Relaxed structures: amorphous SiO2/HfO2 with an oxide layer of 75% Ca and 25% Ge

Each slab has the added oxide between SiO2 below and HfO2 above. Learned potentials melted, quenched and relaxed it. DFT then relaxed only its middle, for up to 12 steps.

A slab (Ca6Ge2Hf24O106Si24), relaxed in r2SCAN:
162
Lattice="10.5 0 0 0 10.5 0 0 0 29" pbc="T T F"
O 1.267 0.123 5.359
O 2.345 2.781 5.531
O 0.49 7.967 5.464
O 6.557 0.323 5.554
O 9.202 10.196 5.6
O 3.813 0.568 5.671
O 9.549 5.747 5.852
Si 0.176 9.542 5.931
Si 2.338 1.19 5.989
O 1.743 5.409 6.017
O 5.148 8.707 5.96
O 7.135 4.186 6.177
O 4.388 4.452 6.245
Si 0.481 6.482 6.25
Si 5.132 10.328 6.217
O 7.004 6.656 6.273
Si 2.765 4.144 6.386
Si 7.849 10.387 6.485
Si 8.097 5.47 6.553
Si 6.256 7.944 6.892
Si 5.749 4.013 7.068
O 7.51 8.94 7.155
O 0.181 9.492 7.546
O 1.971 1.234 7.572
O 5.652 2.505 7.622
O 7.8 0.941 7.746
O 5.297 0.058 7.842
O 0.517 6.892 7.824
O 2.685 3.723 7.957
O 8.501 5.274 8.128
O 5.387 7.601 8.222
Si 6.307 1.23 8.394
O 5.978 4.854 8.458
Si 0.326 8.301 8.614
Si 2.272 2.344 8.702
Si 7.374 5.055 9.258
O 1.694 8.656 9.346
O 3.573 2.005 9.655
O 0.995 2.454 9.677
O 9.639 8.122 9.734
Si 5.739 7.388 9.776
Ca 3.342 9.816 9.761
O 6.372 1.233 10.007
O 6.926 6.343 10.121
O 8.003 3.894 10.184
O 6.361 8.786 10.324
O 4.343 7.163 10.551
O 9.455 5.883 11.117
Si 3.884 2.72 11.158
Si 9.621 7.493 11.237
Si 0.986 2.548 11.344
O 5.121 3.804 11.36
Si 8.903 4.425 11.468
Si 6.14 1.09 11.633
O 2.465 3.337 11.595
O 4.528 1.358 11.842
O 10.155 3.445 11.758
Si 6.845 8.713 11.902
O 3.64 9.348 11.886
O 8.343 8.147 12.035
O 1.072 1.167 12.075
O 0.488 7.695 12.063
Si 4.136 7.845 12.056
O 6.733 10.272 12.312
O 6.854 2.241 12.524
Si 6.276 3.774 12.574
O 7.673 4.609 12.555
O 5.69 7.835 12.661
O 3.021 7.011 12.849
Si 1.477 7.364 13.313
Ca 2.539 0.171 13.416
O 5.523 4.114 13.957
O 1.075 6.039 14.143
O 3.246 2.177 14.221
O 1.439 8.69 14.253
Ge 4.31 3.275 14.939
Ca 7.782 1.823 15.709
O 7.283 7.418 15.724
O 6.939 10.252 15.728
O 2.458 0.132 15.841
O 3.235 4.346 15.856
Ca 1.452 2.173 16.023
O 7.97 4.326 16.038
Hf 1.636 5.718 15.988
O 2.973 7.365 16.17
Hf 1.658 8.917 16.311
O 9.925 1.153 16.389
O 5.233 2.723 16.366
O 0.368 4.203 16.401
Ge 7.102 5.792 16.406
Si 7.031 8.873 16.516
O 0.366 7.138 16.745
O 5.436 5.683 16.997
Ca 4.444 0.447 17.184
O 5.575 8.749 17.303
O 8.191 8.937 17.719
Hf 4.256 3.962 17.837
Hf 9.446 4.052 17.79
O 3.025 2.339 17.927
O 8.182 2.318 17.939
O 8.151 5.947 17.919
Hf 4.178 7.397 17.98
O 2.986 9.113 18.013
O 0.313 9.395 17.956
O 2.942 5.614 18.055
Hf 9.702 0.756 18.324
Hf 9.683 7.526 18.398
O 0.227 2.603 18.599
O 0.012 5.453 18.832
O 5.788 0.889 18.947
O 5.777 3.971 19.175
O 5.631 7.072 19.372
Ca 6.695 9.292 19.545
Hf 1.952 2.109 19.644
Hf 7.01 2.215 19.594
Hf 1.772 9.341 19.638
Hf 7.034 5.736 19.695
Hf 1.755 5.869 19.715
O 0.625 0.509 19.797
O 0.594 7.655 19.829
O 8.346 0.61 19.989
O 8.302 4.04 20.025
O 3.09 7.465 19.991
O 3.094 0.469 20.122
O 2.793 4.005 20.071
O 8.347 7.35 20.069
O 1.904 2.243 21.741
O 7.151 2.248 21.746
O 1.896 5.747 21.745
O 7.148 5.742 21.731
O 1.898 9.237 21.747
O 7.151 9.238 21.74
O 4.429 2.241 21.94
O 9.677 2.245 21.934
O 4.422 5.742 21.933
O 9.675 5.745 21.944
O 4.426 9.24 21.934
O 9.676 9.246 21.947
Hf 3.313 0.491 22.226
Hf 8.564 0.495 22.23
Hf 3.312 3.992 22.224
Hf 8.561 3.995 22.225
Hf 3.308 7.492 22.228
Hf 8.563 7.494 22.225
Hf 0.648 2.244 23.323
Hf 5.897 2.242 23.329
Hf 0.646 5.744 23.332
Hf 5.899 5.741 23.316
Hf 0.649 9.243 23.334
Hf 5.897 9.239 23.322
O 1.942 0.494 23.697
O 7.19 0.491 23.697
O 1.941 3.995 23.696
O 7.191 3.999 23.697
O 1.94 7.494 23.706
O 4.75 7.492 23.749
O 7.19 7.488 23.692
O 4.75 0.49 23.753
O 10.002 0.5 23.758
O 4.75 3.993 23.75
O 9.999 3.992 23.753
O 9.998 7.495 23.759

A slab (Ca6Ge2Hf24O106Si24), relaxed in r2SCAN:
162
Lattice="10.5 0 0 0 10.5 0 0 0 29" pbc="T T F"
O 7.506 3.908 5.27
O 10.264 2.8 5.547
O 5.923 6.235 5.46
Si 6.281 4.722 6.031
Si 8.931 3.667 6.056
O 4.933 3.802 6.103
O 3.517 6.931 6.088
O 5.306 8.948 6.101
O 1.143 0.468 6.177
O 2.437 2.69 6.184
Si 5.055 7.336 6.325
O 4.754 1.205 6.395
O 9.44 5.187 6.366
Si 0.943 2.064 6.463
O 1.452 8.335 6.583
Si 3.985 2.627 6.732
O 1.377 5.684 6.908
Si 2.263 7.018 7.092
Si 4.836 10.209 7.06
Si 1.723 9.815 7.162
O 8.547 2.899 7.439
O 6.855 5.044 7.52
O 3.308 9.922 7.487
Si 10.419 5.594 7.587
O 5.298 7.05 7.912
O 0.447 2.175 8.032
O 3.798 2.827 8.336
O 10.167 6.987 8.364
O 5.816 10.239 8.366
Si 6.586 6.3 8.505
Si 9.658 3 8.617
O 7.691 7.498 8.57
O 1.031 9.946 8.584
O 2.628 7.058 8.672
O 10.247 4.505 8.769
Si 9.073 7.434 9.458
Si 3.842 2.611 9.911
O 4.15 8.936 9.902
Si 5.156 10.216 9.879
O 9.096 2.462 10.028
O 6.187 5.824 9.981
Si 3.135 7.716 10.034
O 4.449 1.138 10.071
O 9.662 8.811 10.082
Si 0.651 9.479 10.069
O 4.716 3.82 10.622
O 8.901 6.317 10.607
O 2.431 2.748 10.681
O 1.745 8.358 10.682
O 3.757 6.471 10.894
O 0.709 0.241 11.042
Si 4.986 5.386 10.96
O 6.113 10.007 11.158
Si 8.787 2.67 11.649
O 9.659 4.056 12.012
Si 9.385 5.676 12.023
O 7.29 2.817 12.094
Si 2.648 2.71 12.324
O 6.564 7.821 12.353
O 9.449 1.408 12.512
O 5.594 5.386 12.48
Si 5.745 9.215 12.549
Si 0.466 0.79 12.564
O 3.788 1.627 12.639
O 0.216 6.332 12.583
O 4.205 9.008 12.933
O 1.226 2.206 12.956
O 2.98 4.109 13.017
Ca 1.616 8.016 13.041
Ca 5.406 3.049 13.139
O 8.145 5.85 13.079
Si 6.662 6.443 13.163
O 1.145 10.203 13.541
O 6.47 10.024 13.8
Ca 0.996 4.63 13.952
Ca 3.43 0.16 14.253
O 6.237 6.63 14.7
O 9.096 10.255 14.824
O 1.52 6.792 14.934
Si 7.548 10.161 15.007
O 4.532 2.019 15.246
O 7.22 1.195 15.705
Ca 9.515 1.731 15.771
O 0.225 3.679 15.902
O 4.176 9.079 16.147
O 7.113 9.085 16.194
Hf 5.526 7.569 16.261
Ge 5.706 1.733 16.418
Ge 2.226 6.896 16.448
O 3.89 6.38 16.512
O 5.957 3.152 17.46
O 1.987 8.28 17.566
O 1.682 5.739 17.718
O 5.391 0.608 17.772
O 8.943 2.941 17.778
Hf 0.327 4.062 17.802
Ca 3.925 4.361 17.807
O 6.12 5.956 17.767
O 9.289 0.302 17.899
O 2.122 3.069 17.869
O 2.106 0.272 18.031
O 9.152 5.477 18.002
O 9.308 8.277 17.977
Hf 3.81 9.566 18.128
O 5.707 8.512 18.175
Hf 7.483 4.343 18.31
Hf 7.629 9.377 18.26
Hf 0.412 9.528 18.398
Hf 2.189 1.81 19.418
Hf 9.11 1.673 19.461
O 0.317 2.747 19.532
Hf 2.134 6.757 19.537
Hf 9.285 6.833 19.492
Hf 5.646 6.937 19.525
O 3.733 8.064 19.498
Hf 5.595 1.706 19.577
O 4.005 2.81 19.588
O 7.338 2.827 19.728
O 7.521 7.969 19.718
O 7.399 0.235 19.818
O 3.928 5.593 19.847
O 0.535 8.053 19.768
O 4.003 0.252 19.917
O 0.342 0.245 19.98
O 0.448 5.499 19.968
O 7.375 5.483 19.977
O 2.166 1.394 21.613
O 5.667 1.398 21.613
O 9.167 1.393 21.614
O 2.165 6.642 21.597
O 5.663 6.646 21.596
O 9.169 6.642 21.6
O 2.166 4.112 21.797
O 5.668 4.117 21.8
O 9.17 4.112 21.796
O 2.165 9.367 21.804
O 5.668 9.371 21.808
O 9.166 9.367 21.804
Hf 0.418 5.229 22.079
Hf 3.916 5.228 22.078
Hf 7.42 5.229 22.076
Hf 0.416 10.481 22.096
Hf 3.916 10.481 22.095
Hf 7.418 10.482 22.097
Hf 2.167 2.644 23.195
Hf 5.668 2.646 23.195
Hf 9.169 2.647 23.194
Hf 2.165 7.888 23.186
Hf 5.666 7.889 23.186
Hf 9.166 7.89 23.187
O 7.415 6.594 23.55
O 0.42 1.347 23.572
O 3.918 1.347 23.57
O 7.418 1.349 23.572
O 0.417 3.791 23.613
O 3.916 3.79 23.611
O 7.42 3.791 23.61
O 0.419 6.593 23.556
O 3.915 6.592 23.554
O 0.414 9.034 23.617
O 3.914 9.033 23.615
O 7.417 9.035 23.619

A slab (Ca6Ge2Hf24O106Si24), relaxed in r2SCAN:
162
Lattice="10.5 0 0 0 10.5 0 0 0 29" pbc="T T F"
O 0.204 5.249 5.399
O 2.096 7.242 5.533
O 9.776 2.42 5.654
O 7.37 8.236 5.738
O 7.091 1.838 5.8
O 10 7.893 5.755
O 4.869 7.239 5.868
O 8.949 10.359 5.863
Si 0.604 6.722 6.02
Si 10.411 3.842 6.236
Si 8.625 1.405 6.286
Si 8.78 8.806 6.336
O 4.255 3.054 6.404
Si 3.409 7.758 6.377
O 3.461 9.398 6.402
Si 6.324 7.329 6.59
Si 5.748 2.313 6.687
O 1.421 3.504 6.819
O 7.015 5.874 6.779
O 9.135 4.276 7.149
O 5.224 0.851 7.208
Si 2.862 2.906 7.326
Si 3.783 0.12 7.433
O 2.651 1.291 7.395
O 6.499 3.457 7.559
Si 7.624 4.631 7.603
O 0.657 6.54 7.637
O 8.755 1.414 7.929
O 3.221 7.095 7.855
O 8.639 8.682 7.985
O 6.136 8.044 8.054
Si 1.826 6.92 8.679
O 3.176 3.6 8.784
Si 7.291 8.768 8.944
O 3.758 9.966 8.894
O 7.843 4.937 9.167
O 7.026 10.352 9.192
Si 8.251 0.98 9.415
O 1.626 8.342 9.424
O 1.929 5.744 9.76
O 9.614 0.214 9.975
Si 2.729 9.393 10.006
Si 2.596 4.318 10.103
O 7.607 7.623 10.1
Si 7.33 6.006 10.3
O 7.796 2.08 10.427
O 1.78 0.066 10.64
O 5.764 5.814 10.609
O 1.45 3.36 10.732
Si 0.23 0.241 11.098
O 3.682 8.674 11.098
O 3.658 4.503 11.266
O 8.065 5.447 11.65
Si 4.956 5.229 11.917
O 0.197 1.553 12.082
Si 0.768 3.066 12.14
O 10.419 9.562 12.171
Ca 7.501 3.018 12.33
O 10.048 4.098 12.405
O 10.098 6.882 12.353
Si 3.857 8.109 12.607
Si 9.282 5.52 12.709
O 4.41 6.579 12.718
O 5.741 4.217 12.826
O 7.672 8.373 12.941
Ge 9.443 8.378 12.992
O 2.503 8.187 13.441
O 4.944 9.09 13.402
O 1.683 3.224 13.478
O 6.953 0.43 14.002
Ge 6.579 9.216 14.012
O 8.903 5.46 14.25
Ca 1.279 9.951 14.159
O 3.037 0.997 14.255
O 8.501 2.437 14.443
O 9.882 8.716 14.622
Si 2.5 2.433 14.677
Si 7.468 1.48 15.152
O 3.676 3.483 15.154
Ca 2.671 6.788 15.242
Ca 10.155 3.724 15.295
O 6.063 2.32 15.6
O 6.306 8.87 15.7
Ca 4.095 10.212 15.702
O 1.36 2.204 15.822
Ca 9.475 6.929 15.81
Si 5.091 3.622 15.918
O 5.726 5.078 16.02
O 0.91 5.579 15.95
O 2.175 8.937 15.953
O 7.819 0.853 16.61
O 4.934 3.241 17.545
O 7.834 7.106 17.474
O 2.768 0.363 17.591
O 2.594 7.008 17.637
O 0.196 0.147 17.687
O 5.431 0.126 17.666
O 7.561 3.725 17.728
O 10.349 3.654 17.663
O 5.274 7.224 17.734
O 0.045 7.377 17.748
O 2.419 3.738 17.789
Hf 6.502 8.811 17.768
Hf 1.51 8.97 17.796
Hf 1.411 1.942 17.932
Hf 6.592 1.924 17.928
Hf 6.577 5.535 17.891
Hf 1.29 5.42 17.952
O 8.125 9.147 18.942
Hf 4.029 0.214 19.226
Hf 9.445 0.186 19.245
O 8.115 1.767 19.243
Hf 9.1 3.701 19.196
Hf 3.903 7.139 19.23
Hf 9.208 7.261 19.212
Hf 3.827 3.68 19.276
O 2.876 8.951 19.312
O 8.069 5.519 19.4
O 2.818 1.916 19.517
O 5.347 5.327 19.533
O 0.132 1.952 19.646
O 2.798 5.437 19.576
O 0.046 5.466 19.622
O 5.416 8.936 19.638
O 5.4 1.907 19.664
O 0.091 8.954 19.728
O 4.224 0.182 21.331
O 9.476 0.183 21.329
O 4.224 3.683 21.332
O 9.475 3.682 21.327
O 4.225 7.181 21.328
O 9.474 7.188 21.329
O 1.503 0.187 21.524
O 6.753 0.18 21.529
O 1.503 3.686 21.526
O 6.751 3.679 21.526
O 1.502 7.188 21.521
O 6.752 7.184 21.527
Hf 0.389 1.936 21.812
Hf 5.637 1.929 21.815
Hf 0.389 5.437 21.809
Hf 5.638 5.431 21.814
Hf 0.386 8.937 21.81
Hf 5.638 8.932 21.815
Hf 2.972 0.183 22.915
Hf 8.226 0.181 22.917
Hf 2.974 3.684 22.917
Hf 8.225 3.681 22.913
Hf 2.972 7.185 22.912
Hf 8.225 7.184 22.915
O 1.827 1.936 23.341
O 4.269 1.932 23.289
O 7.078 1.932 23.343
O 9.52 1.935 23.285
O 1.828 5.437 23.336
O 4.271 5.436 23.288
O 7.08 5.431 23.337
O 9.521 5.436 23.282
O 1.822 8.936 23.34
O 4.263 8.932 23.283
O 7.074 8.933 23.348
O 9.516 8.937 23.285

A slab (Ca6Ge2Hf24O106Si24), relaxed in r2SCAN:
162
Lattice="10.5 0 0 0 10.5 0 0 0 29" pbc="T T F"
O 7.592 0.254 5.433
O 5.003 0.852 5.423
O 8.409 8.034 5.438
O 2.281 0.068 5.709
O 10.147 10.115 5.659
O 7.334 5.437 5.81
O 4.732 4.597 5.873
O 6.743 2.852 5.978
Si 8.635 9.6 5.96
Si 6.46 1.243 6.093
O 2.041 4.934 6.146
Si 3.574 0.929 6.221
O 3.147 2.494 6.176
O 9.927 5.965 6.243
Si 8.407 6.592 6.268
Si 6.264 4.363 6.428
Si 3.355 4.049 6.561
Si 0.918 10.482 6.607
Si 0.693 5.272 7.014
O 0.814 1.424 7.33
O 8.428 9.501 7.569
O 3.861 0.274 7.697
O 6.341 0.931 7.686
O 0.218 3.897 7.679
O 7.872 6.981 7.761
O 0.94 9.397 7.811
O 5.873 8.886 7.876
O 6.105 4.55 8.06
O 3.555 4.084 8.187
O 1.153 6.205 8.242
Si 7.405 8.448 8.265
Si 5.293 10.36 8.338
Si 0.314 2.493 8.42
O 9.287 2.164 8.813
Si 4.897 4.13 9.1
Si 0.491 9.45 9.387
O 9.623 10.24 9.663
O 1.179 2.359 9.803
Si 1.225 6.596 9.792
O 7.559 8.602 9.847
O 5.406 2.836 9.889
O 5.097 10.369 9.919
Si 8.903 1.139 10.007
O 0.337 7.953 9.975
O 7.331 1.246 10.16
O 4.612 5.192 10.248
O 2.712 7.018 10.263
O 5.236 7.707 10.443
O 1.559 10.241 10.353
O 0.705 5.369 10.712
Si 1.792 1.282 10.849
Si 4.165 6.603 10.838
O 3.357 1.494 10.943
Si 6.472 2.337 11.006
Si 6.685 8.024 11.103
Si 4.517 0.42 11.312
O 9.396 1.456 11.501
O 7.493 6.801 11.707
O 7.206 3.354 11.974
O 5.639 1.363 12.067
Si 0.616 5.176 12.338
O 6.639 9.145 12.284
O 1.299 1.383 12.441
O 4.176 6.493 12.445
O 4.059 9.825 12.359
O 10.249 3.813 12.694
Ge 10.21 2.067 12.883
O 2.098 4.987 12.969
Ca 8.123 5.194 13.022
O 10.311 6.39 12.967
Ca 8.777 8.301 12.996
Ca 1.996 9.517 13.368
Si 3.165 6.041 13.612
Ca 6.973 2.315 14.042
Hf 5.531 9.639 14.019
O 2.433 7.33 14.238
O 9.35 1.517 14.282
O 10.41 9.312 14.298
O 8.288 6.797 14.62
O 4.043 5.319 14.767
O 7.601 9.396 14.76
O 3.611 9.705 14.81
O 7.843 4.047 15.02
O 5.777 0.823 15.137
O 5.517 7.956 15.148
Ca 0.218 7.004 15.212
Hf 9.238 10.278 15.614
Hf 7.396 7.651 16.061
Hf 3.571 8.223 16.061
O 10.203 4.644 16.233
Si 8.569 4.391 16.4
Si 3.685 5.158 16.351
O 2.095 5.53 16.471
O 9.248 8.363 16.641
O 1.678 8.211 16.726
O 4.073 3.736 16.863
O 8.03 5.812 17.077
O 7.574 0.03 17.198
O 10.336 0.076 17.244
Hf 5.543 0.797 17.199
O 4.419 6.404 17.171
O 4.455 9.389 17.341
O 8.431 3.195 17.485
O 3.615 1.213 17.564
Ge 0.836 4.969 17.598
Hf 0.321 8.719 18.043
O 0.083 6.428 18.291
O 5.821 2.523 18.424
O 1.534 3.565 18.374
O 6.856 7.715 18.45
Hf 3.717 3.017 18.721
Ca 0.425 1.545 18.794
O 1.565 9.92 18.975
Hf 8.438 6.406 19.088
Hf 5.14 6.502 19.134
Hf 7.677 9.973 19.149
Hf 3.543 10.052 19.113
O 5.823 10.458 19.12
Hf 7.544 3.229 19.28
O 6.703 5.165 19.297
O 8.703 1.278 19.624
O 4.067 4.843 19.612
O 9.191 8.393 19.558
O 9.116 4.616 19.731
O 4.114 8.15 19.73
O 3.644 1.382 19.892
O 2.569 3.021 21.373
O 7.818 3.024 21.384
O 2.566 6.524 21.377
O 7.813 6.526 21.39
O 2.565 10.016 21.373
O 7.812 10.019 21.386
O 5.098 3.02 21.574
O 10.345 3.022 21.578
O 5.096 6.52 21.571
O 10.342 6.521 21.578
O 5.094 10.017 21.579
O 10.341 10.017 21.582
Hf 3.984 1.268 21.856
Hf 9.233 1.269 21.868
Hf 3.982 4.769 21.856
Hf 9.23 4.77 21.871
Hf 3.979 8.268 21.859
Hf 9.226 8.27 21.872
Hf 1.323 3.018 22.961
Hf 6.567 3.018 22.968
Hf 1.317 6.518 22.964
Hf 6.562 6.519 22.971
Hf 1.321 10.016 22.963
Hf 6.566 10.017 22.971
O 2.615 1.266 23.327
O 7.862 1.271 23.339
O 2.616 4.765 23.33
O 7.862 4.766 23.345
O 2.616 8.271 23.337
O 0.175 1.27 23.39
O 5.42 1.27 23.39
O 0.175 4.772 23.392
O 5.419 4.772 23.387
O 0.173 8.266 23.395
O 5.419 8.266 23.39
O 7.862 8.274 23.351

A slab (Ca6Ge2Hf24O106Si24), relaxed in r2SCAN:
162
Lattice="10.5 0 0 0 10.5 0 0 0 29" pbc="T T F"
O 1.678 7.81 5.368
O 2.26 10.498 5.601
O 1.025 2.388 5.811
O 9.948 6.637 5.833
O 1.518 5.007 5.866
O 4.038 8.484 6.02
O 7.526 5.428 6.139
Si 1.042 6.544 6.15
Si 2.509 8.99 6.126
Si 2.102 1.363 6.476
O 3.497 2.172 6.466
O 5.747 3.474 6.541
O 5.216 6.1 6.501
O 5.687 0.768 6.626
Si 0.705 3.779 6.586
O 9.637 4.157 6.559
Si 9.001 5.64 6.688
Si 6.244 4.941 6.987
Si 4.938 7.596 7.029
Si 4.978 2.168 7.08
O 6.199 8.6 7.301
O 1.365 6.654 7.749
O 2.074 9.091 7.679
Si 6.011 10.142 7.767
O 1.629 1.094 8.025
O 0.963 3.523 8.188
O 8.922 6.267 8.18
O 7.383 0.137 8.435
O 4.189 7.248 8.397
O 9.574 1.588 8.484
O 6.573 4.87 8.594
O 4.911 2.234 8.724
Si 1.471 7.997 8.674
Si 0.591 2.062 8.828
O 4.709 10.22 8.793
O 10.448 8.305 9.101
Si 8.236 1.189 9.303
Si 9.382 7.119 9.496
Si 4.694 1.016 9.75
O 7.492 2.423 10.027
Si 5.776 5.147 10.024
Si 4.125 7.674 9.984
O 2.455 7.807 10.001
O 4.34 4.401 10.274
O 0.83 1.948 10.365
O 5.373 6.675 10.411
O 8.281 7.965 10.359
O 8.749 0.147 10.56
O 5.979 0.494 10.628
O 10.081 6.124 10.555
O 3.508 1.188 10.816
O 1.886 4.864 10.901
O 6.817 4.589 11.135
O 4.508 8.855 11.05
Si 8.447 9.264 11.382
Si 6.865 2.98 11.45
Si 0.436 5.15 11.53
Si 3.332 4.551 11.553
Ca 0.836 0.342 11.669
O 9.937 3.863 11.716
Si 5.567 9.881 11.719
O 5.415 2.528 11.991
O 6.982 9.249 12.225
Si 3.951 1.733 12.343
O 3.207 3.265 12.533
O 3.766 5.811 12.527
O 9.568 9.082 12.518
O 7.837 2.652 12.685
O 4.898 0.253 12.913
Si 9.426 2.904 12.957
O 0.579 5.791 12.992
O 2.618 1.086 13.201
O 10.181 1.526 13.163
Ca 8.783 6.147 13.409
O 6.457 5.34 13.793
Ge 4.934 6.09 13.867
O 4.684 7.843 14.177
O 9.44 3.896 14.255
O 1.979 9.313 14.568
Ca 9.72 10.295 14.567
Ca 1.117 4.384 14.706
Ge 2.542 0.479 14.835
Ca 5.975 9.824 14.804
Hf 2.75 7.563 15.078
O 7.8 0.905 15.318
O 3.888 5.699 15.319
Ca 7.438 4.008 15.412
O 4.133 0.687 15.555
O 1.086 1.135 15.585
O 8.245 6.185 15.567
O 1.13 6.508 15.643
O 7.955 8.832 15.95
Si 7.981 7.347 16.608
O 3.284 7.806 16.916
O 10.15 4.419 17.096
O 5.824 4.57 17.102
Hf 7.892 0.463 17.153
O 5.908 9.985 17.235
O 9.942 10.023 17.203
O 2.704 2.287 17.293
O 2.598 5.155 17.545
Hf 0.679 6.04 17.529
Hf 4.46 6.018 17.473
O 6.565 7.236 17.516
O 2.626 10.269 17.544
Hf 0.942 1.001 17.645
Hf 4.376 0.973 17.634
O 6.461 1.907 17.723
O 9.243 7.241 17.732
O 9.287 1.845 17.868
Hf 9.741 3.526 18.839
Hf 2.664 3.554 18.849
Hf 6.078 3.557 18.815
O 1.063 7.645 18.757
Hf 2.766 8.736 18.806
Hf 6.023 8.751 18.822
Hf 9.869 8.866 18.827
O 4.43 7.5 19.027
O 0.974 2.385 19.124
O 4.375 2.369 19.132
O 7.926 9.671 19.134
O 7.918 4.381 19.286
O 4.471 4.884 19.288
O 4.45 10.085 19.316
O 0.831 4.906 19.366
O 0.92 10.122 19.358
O 2.677 3.624 20.987
O 6.179 3.624 20.988
O 9.679 3.626 20.99
O 2.679 8.874 20.976
O 6.176 8.877 20.977
O 9.679 8.879 20.975
O 2.678 0.9 21.171
O 6.178 0.901 21.174
O 9.678 0.905 21.172
O 2.679 6.148 21.182
O 6.179 6.149 21.18
O 9.679 6.151 21.17
Hf 0.927 5.034 21.471
Hf 4.428 5.034 21.472
Hf 7.929 5.033 21.472
Hf 0.927 10.286 21.458
Hf 4.427 10.284 21.456
Hf 7.928 10.287 21.457
Hf 2.678 2.366 22.566
Hf 6.178 2.366 22.569
Hf 9.678 2.367 22.57
Hf 2.679 7.622 22.563
Hf 6.179 7.623 22.563
Hf 9.679 7.621 22.557
O 0.929 3.66 22.943
O 4.427 3.659 22.941
O 7.927 3.659 22.945
O 0.927 8.912 22.929
O 4.426 8.913 22.93
O 7.925 8.912 22.926
O 0.928 1.217 22.989
O 4.426 1.218 22.987
O 7.928 1.217 22.991
O 0.923 6.472 22.992
O 4.429 6.473 22.995
O 7.932 6.473 22.992

A slab (Ca6Ge2Hf24O106Si24), relaxed in r2SCAN:
162
Lattice="10.5 0 0 0 10.5 0 0 0 29" pbc="T T F"
O 0.426 2.668 5.286
O 3.056 2.138 5.408
O 5.72 2.302 5.351
O 8.345 2.953 5.438
O 6.562 4.777 5.916
Si 6.883 3.196 6.046
Si 9.728 3.36 6.146
Si 4.426 1.811 6.199
Si 1.737 2.535 6.242
O 4.343 6.039 6.241
O 10.031 4.957 6.271
O 3.531 8.483 6.319
O 1.696 6.511 6.42
O 4.562 0.267 6.575
Si 3.181 6.99 6.821
O 1.871 3.975 7.01
Si 5.746 5.693 6.965
Si 0.891 5.282 7.111
O 1.403 1.349 7.318
Si 4.098 9.515 7.442
O 6.633 6.939 7.453
O 4.299 2.592 7.622
O 6.863 2.815 7.641
O 9.836 2.84 7.701
O 9.449 0.381 8.175
Si 0.095 1.511 8.273
O 5.412 4.876 8.327
O 5.341 8.984 8.331
Si 5.512 3.273 8.441
O 3.284 7.019 8.455
O 7.892 8.933 8.503
O 0.522 5.616 8.65
O 2.936 9.624 8.593
Si 6.588 8.017 8.657
Si 8.562 10.127 9.31
Si 2.769 8.216 9.494
Ca 2.96 1.85 9.693
O 7.545 0.768 9.82
O 0.505 1.867 9.795
O 5.767 2.662 9.886
O 1.274 7.779 9.896
O 6.328 7.427 10.117
Si 0.746 6.241 10.16
O 4.932 0.283 10.281
Si 6.205 1.244 10.569
O 9.271 9.357 10.565
O 3.677 3.605 10.832
O 3.662 8.502 10.809
O 9.853 6.146 10.899
O 2.505 0.381 11.105
O 1.897 5.509 11.067
Si 0.042 2.358 11.343
Si 3.82 10.065 11.321
O 9.286 3.336 11.431
O 6.865 5.183 11.425
Si 6.531 6.741 11.555
Si 2.54 4.184 11.784
O 1.357 3.064 11.899
Si 8.538 8.855 11.926
O 7.186 9.724 11.978
O 6.229 1.567 12.149
O 10.157 1.049 12.198
O 7.981 7.321 12.151
Hf 8.834 5.071 12.295
Ca 5.479 3.728 12.569
O 5.366 7.036 12.635
O 4.498 10.118 12.804
O 9.49 9.091 13.21
Ge 6.17 10.431 13.23
O 3.236 4.252 13.272
O 1.799 10.047 13.434
Ge 0.113 10.458 13.442
O 10.381 5.265 13.574
O 1.402 7.543 13.74
O 7.679 4.705 13.973
Si 5.246 7.616 14.179
O 6.311 8.857 14.324
Si 2.228 8.787 14.409
O 6.971 0.863 14.483
Si 0.694 6.299 14.503
O 3.742 8.154 14.503
O 5.312 3.109 15.003
O 10.06 0.352 15.059
O 1.083 2.711 15.1
Hf 2.858 3.57 15.235
O 5.55 6.419 15.223
O 1.854 5.48 15.298
Ca 8.382 9.168 15.429
O 10.095 6.997 15.492
Si 6.346 1.918 15.605
Hf 6.697 4.796 15.783
Ca 9.75 3.721 15.95
O 1.863 9.314 15.872
O 3.026 1.577 16.09
O 7.579 2.834 16.109
Hf 1.11 0.966 16.304
O 5.731 0.895 16.685
Ca 2.96 6.945 16.885
O 3.358 4.223 17.015
O 8.302 5.343 16.991
Hf 3.943 0.515 17.534
Hf 9.895 6.733 17.513
O 8.555 8.442 17.486
O 0.152 2.236 17.606
O 5.961 4.655 17.643
O 0.413 4.991 17.714
O 4.329 8.969 17.745
O 1.743 0.145 18.11
O 1.049 7.73 18.105
O 4.378 1.987 18.785
Hf 4.232 4.202 18.791
O 3.873 6.282 18.844
Hf 7.51 5.132 19.025
Hf 0.599 3.583 19.06
O 8.976 6.605 19.316
O 6.464 6.888 19.311
Hf 1.087 9.244 19.294
Hf 7.939 8.361 19.416
Hf 4.632 7.997 19.461
O 2.465 4.007 19.833
O 9.351 4.041 19.826
O 9.643 9.425 19.935
O 6.218 9.466 19.918
O 6.105 3.987 19.986
O 2.899 9.133 20.015
Ca 6.064 1.584 20.162
O 0.893 2.763 21.603
O 4.395 2.763 21.6
O 7.902 2.761 21.604
O 0.892 8.014 21.593
O 4.394 8.015 21.593
O 7.898 8.01 21.595
O 0.892 0.041 21.787
O 4.396 0.041 21.789
O 7.896 0.038 21.784
O 0.89 5.288 21.795
O 4.392 5.287 21.796
O 7.895 5.287 21.796
Hf 2.64 4.174 22.086
Hf 6.143 4.175 22.087
Hf 9.643 4.17 22.09
Hf 2.642 9.427 22.073
Hf 6.144 9.424 22.077
Hf 9.644 9.421 22.073
Hf 0.892 1.506 23.183
Hf 4.395 1.51 23.182
Hf 7.896 1.503 23.182
Hf 0.891 6.762 23.179
Hf 4.391 6.763 23.18
Hf 7.894 6.76 23.182
O 2.64 8.054 23.545
O 2.643 0.359 23.602
O 6.148 0.359 23.605
O 9.642 0.354 23.603
O 2.645 2.801 23.557
O 6.142 2.801 23.557
O 9.644 2.798 23.565
O 2.64 5.613 23.61
O 6.143 5.615 23.609
O 9.641 5.611 23.612
O 6.139 8.056 23.551
O 9.643 8.053 23.551
